Relaxed crystal structures

Ti2Mo2C3 (R-3m), relaxed in r2SCAN:
{"group": "R-3m", "cell": {"a": 3.028, "c": 29.291}, "sites": [["Ti", "6c", 0, 0, 0.2908], ["Mo", "6c", 0, 0, 0.1268], ["C", "3a", 0, 0, 0], ["C", "6c", 0, 0, 0.4202]]}
